Relaxed structures: Cd0.25Zn0.75O/Cd0.0625Zn0.9375O on ZnO(0001)

Each layer is strained to the substrate's lattice, and an alloy is one quasirandom cell.

A superlattice of the two layers (Cd8O48Zn40), relaxed in r2SCAN:
96
Lattice="6.456 0 0 -3.228 5.5911 0 0 0 32.4168" pbc="T T T"
O 1.78 0.902 0.634
O 0.033 3.916 0.647
O 4.741 0.907 0.663
O 3.258 3.738 0.682
Cd 0.043 1.905 1.396
Zn 3.249 1.894 1.428
Zn -1.599 4.696 1.356
Zn 1.663 4.692 1.368
O 1.731 4.742 3.325
O -1.668 4.764 3.305
O 3.242 1.877 3.422
O 0.051 1.825 3.548
Zn 3.271 3.763 4.016
Zn 4.868 0.956 4.08
Zn 1.647 0.935 4.16
Cd 0.015 3.835 4.302
O 4.982 0.977 6.031
O 3.412 3.803 5.963
O 1.559 0.866 6.145
O -0.038 3.681 6.461
Zn 0.032 1.809 6.94
Cd 3.279 1.894 6.954
Zn -1.615 4.682 6.963
Cd 1.772 4.682 7.057
O -1.67 4.642 8.949
O -0.028 1.82 8.956
O 3.21 1.862 9.121
O 1.611 4.641 9.206
Zn -0.057 3.695 9.631
Zn 1.582 0.903 9.669
Zn 4.83 0.94 9.743
Zn 3.243 3.711 9.782
O 1.676 0.859 11.619
O -0.052 3.812 11.603
O 4.717 0.884 11.681
O 3.203 3.692 11.737
Zn 1.576 4.637 12.314
Zn 3.181 1.837 12.397
Zn -1.649 4.645 12.353
Cd -0.011 1.857 12.523
O -1.77 4.697 14.306
O 1.681 4.686 14.284
O 3.178 1.851 14.39
O -0.048 1.742 14.672
Zn 1.622 0.878 15.124
Zn 4.738 0.867 15.105
Zn 3.182 3.71 15.084
Cd -0.042 3.814 15.251
O 1.72 0.779 17.074
O 4.655 0.772 17.062
O 3.195 3.681 17.102
O -0.034 3.765 17.391
Zn 3.192 1.823 17.821
Cd -0.046 1.689 17.902
Zn -1.691 4.608 17.906
Zn 1.624 4.606 17.904
O 3.205 1.853 19.804
O -1.656 4.663 19.87
O 1.61 4.661 19.869
O -0.025 1.845 20.067
Zn -0.023 3.749 20.525
Zn 3.207 3.703 20.526
Zn 1.625 0.919 20.573
Zn 4.782 0.915 20.575
O 1.611 0.939 22.53
O 4.813 0.935 22.531
O -0.016 3.748 22.5
O 3.215 3.73 22.483
Zn -0.017 1.881 23.147
Zn 3.213 1.885 23.18
Zn -1.634 4.66 23.162
Zn 1.606 4.656 23.161
O -0.001 1.886 25.126
O 3.227 1.902 25.131
O -1.627 4.672 25.118
O 1.626 4.67 25.116
Zn 1.62 0.947 25.76
Zn 4.834 0.945 25.756
Zn 0 3.759 25.763
Zn 3.228 3.753 25.811
O 1.728 0.898 27.707
O 4.756 0.894 27.702
O 0.017 3.868 27.709
O 3.244 3.754 27.781
Zn 3.246 1.89 28.425
Zn -1.599 4.683 28.434
Zn 1.633 4.683 28.437
Cd 0.011 1.886 28.549
O 3.26 1.904 30.395
O -1.599 4.682 30.407
O 1.653 4.686 30.41
O 0.025 1.893 30.713
Zn 1.698 0.936 31.115
Zn 4.814 0.934 31.14
Zn 3.255 3.748 31.114
Zn 0.028 3.815 31.122

A superlattice of the two layers (Cd8O48Zn40), relaxed in r2SCAN:
96
Lattice="6.456 0 0 -3.228 5.5911 0 0 0 32.4168" pbc="T T T"
O 0.048 1.793 0.59
O -1.665 4.749 0.618
O 1.72 4.721 0.638
O 3.239 1.873 0.719
Zn 4.893 0.962 1.296
Zn 3.268 3.755 1.307
Zn 1.613 0.949 1.383
Cd 0.009 3.738 1.529
O 5.024 1.046 3.242
O 3.414 3.829 3.244
O 1.549 0.912 3.37
O -0.025 3.723 3.693
Zn 0.049 1.86 4.206
Cd 3.291 1.901 4.179
Zn -1.603 4.725 4.19
Cd 1.773 4.75 4.276
O -0.01 1.861 6.204
O -1.652 4.68 6.178
O 3.233 1.901 6.348
O 1.642 4.681 6.429
Zn 1.607 0.937 6.895
Zn -0.031 3.745 6.85
Zn 4.845 0.973 6.98
Zn 3.264 3.747 7.02
O 1.714 0.901 8.836
O -0.02 3.875 8.814
O 4.743 0.925 8.918
O 3.231 3.731 8.984
Zn 3.206 1.868 9.645
Zn -1.612 4.696 9.58
Zn 1.598 4.682 9.56
Cd 0.028 1.918 9.706
O 1.687 4.729 11.531
O -1.693 4.758 11.531
O 3.203 1.862 11.645
O 0.018 1.814 11.839
Zn 3.234 3.756 12.224
Zn 4.82 0.935 12.31
Zn 1.627 0.919 12.406
Cd -0.015 3.842 12.548
O 3.383 3.776 14.182
O 4.94 0.951 14.26
O 1.539 0.842 14.383
O -0.066 3.662 14.698
Zn 0.001 1.785 15.148
Cd 3.252 1.876 15.203
Zn -1.646 4.656 15.193
Cd 1.749 4.657 15.284
O -0.044 1.789 17.159
O -1.677 4.623 17.179
O 3.195 1.823 17.372
O 1.581 4.617 17.433
Zn 1.551 0.879 17.91
Zn -0.076 3.65 17.859
Zn 4.833 0.911 17.973
Zn 3.225 3.693 17.978
O -0.052 3.677 19.842
O 1.567 0.894 19.873
O 4.818 0.91 19.926
O 3.206 3.699 19.921
Zn 3.182 1.83 20.53
Zn -1.634 4.626 20.547
Zn 1.563 4.614 20.507
Zn -0.025 1.839 20.571
O -0.021 1.842 22.532
O 3.198 1.853 22.488
O -1.646 4.629 22.499
O 1.594 4.623 22.472
Zn 1.606 0.899 23.144
Zn 4.799 0.894 23.12
Zn -0.022 3.722 23.149
Zn 3.197 3.706 23.171
O 1.709 0.849 25.087
O 4.723 0.845 25.067
O -0.008 3.835 25.091
O 3.216 3.71 25.152
Zn 3.222 1.844 25.805
Zn -1.627 4.638 25.819
Zn 1.607 4.643 25.823
Cd -0.018 1.841 25.893
O 3.244 1.859 27.778
O -1.607 4.655 27.794
O 1.625 4.66 27.798
O 0.01 1.863 28.049
Zn 1.667 0.912 28.502
Zn 4.815 0.914 28.522
Zn 3.238 3.716 28.463
Zn 0.009 3.768 28.515
O 3.249 3.724 30.43
O 1.664 0.943 30.452
O 4.835 0.942 30.477
O 0.021 3.758 30.474
Zn 0.029 1.869 31.054
Zn -1.604 4.678 31.1
Zn 1.646 4.667 31.11
Zn 3.241 1.881 31.159
